Relaxed crystal structures

Ti2Sn3O10 (Cmm2), relaxed in r2SCAN+rVV10:
{"group": "Cmm2", "cell": {"a": 6.615, "b": 6.623, "c": 15.538}, "sites": [["Ti", "2a", 0, 0, 0], ["Ti", "2a", 0, 0, 0.1942], ["Ti", "2a", 0, 0, 0.5924], ["Ti", "2b", 0, 0.5, 0.4988], ["Sn", "2a", 0, 0, 0.3975], ["Sn", "2a", 0, 0, 0.7962], ["Sn", "2b", 0, 0.5, 0.0977], ["Sn", "2b", 0, 0.5, 0.2973], ["Sn", "2b", 0, 0.5, 0.6919], ["Sn", "2b", 0, 0.5, 0.8984], ["O", "4d", 0.2968, 0, 0.1965], ["O", "4d", 0.2969, 0, 0.9987], ["O", "4d", 0.3004, 0, 0.5899], ["O", "4d", 0.3057, 0, 0.7954], ["O", "4d", 0.3083, 0, 0.4012], ["O", "4e", 0, 0.1872, 0.0973], ["O", "4e", 0, 0.1914, 0.2928], ["O", "4e", 0, 0.1911, 0.6906], ["O", "4e", 0, 0.191, 0.9018], ["O", "4e", 0, 0.1992, 0.5008]]}

Ti2Sn3O10 (P-421m), relaxed in r2SCAN+rVV10:
{"group": "P-42_1m", "cell": {"a": 4.679, "c": 15.542}, "sites": [["Ti", "2c", 0, 0.5, 0.0462], ["Ti", "2c", 0, 0.5, 0.8593], ["Sn", "2c", 0, 0.5, 0.2408], ["Sn", "2c", 0, 0.5, 0.6565], ["Sn", "2c", 0, 0.5, 0.4484], ["O", "4e", 0.3059, 0.8059, 0.0475], ["O", "4e", 0.3007, 0.8007, 0.8615], ["O", "4e", 0.3087, 0.8087, 0.2385], ["O", "4e", 0.3059, 0.8059, 0.6557], ["O", "4e", 0.306, 0.806, 0.4478]]}

TiSn7O16 (Pmmm), relaxed in r2SCAN+rVV10:
{"group": "Pmmm", "cell": {"a": 6.68, "b": 6.686, "c": 6.343}, "sites": [["Ti", "1a", 0, 0, 0], ["Sn", "1f", 0.5, 0.5, 0], ["Sn", "1c", 0, 0, 0.5], ["Sn", "1h", 0.5, 0.5, 0.5], ["Sn", "2r", 0, 0.5, 0.2482], ["Sn", "2s", 0.5, 0, 0.2474], ["O", "2i", 0.2987, 0, 0], ["O", "2j", 0.305, 0, 0.5], ["O", "2k", 0.1957, 0.5, 0], ["O", "2l", 0.1937, 0.5, 0.5], ["O", "4u", 0, 0.1902, 0.2395], ["O", "4v", 0.5, 0.3052, 0.2501]]}

Ca3Ti2O7 (Cmc21), relaxed in r2SCAN+rVV10:
{"group": "Cmc2_1", "cell": {"a": 19.363, "b": 5.39, "c": 5.429}, "sites": [["Ca", "4a", 0, 0.2461, 0], ["Ca", "8b", 0.1876, 0.2417, 0.0749], ["Ti", "8b", 0.0995, 0.2501, 0.5425], ["O", "4a", 0, 0.3214, 0.5522], ["O", "8b", 0.0842, 0.0395, 0.2453], ["O", "8b", 0.1118, 0.4599, 0.8253], ["O", "8b", 0.1977, 0.187, 0.5178]]}

MgTiO3 (R-3), relaxed in r2SCAN+rVV10:
{"group": "R-3", "cell": {"a": 5.044, "c": 13.832}, "sites": [["Mg", "6c", 0, 0, 0.1453], ["Ti", "6c", 0, 0, 0.356], ["O", "18f", 0.018, 0.3715, 0.9199]]}

TiSnO3 (R-3), relaxed in r2SCAN+rVV10:
{"group": "R-3", "cell": {"a": 5.061, "c": 20.541}, "sites": [["Ti", "6c", 0, 0, 0.1701], ["Sn", "6c", 0, 0, 0.393], ["O", "18f", 0.0012, 0.3554, 0.5519]]}

MgTiO3 (R3c), relaxed in r2SCAN+rVV10:
{"group": "R3c", "cell": {"a": 5.059, "c": 13.692}, "sites": [["Ti", "6a", 0, 0, 0], ["Mg", "6a", 0, 0, 0.286], ["O", "18b", 0.0425, 0.347, 0.0598]]}
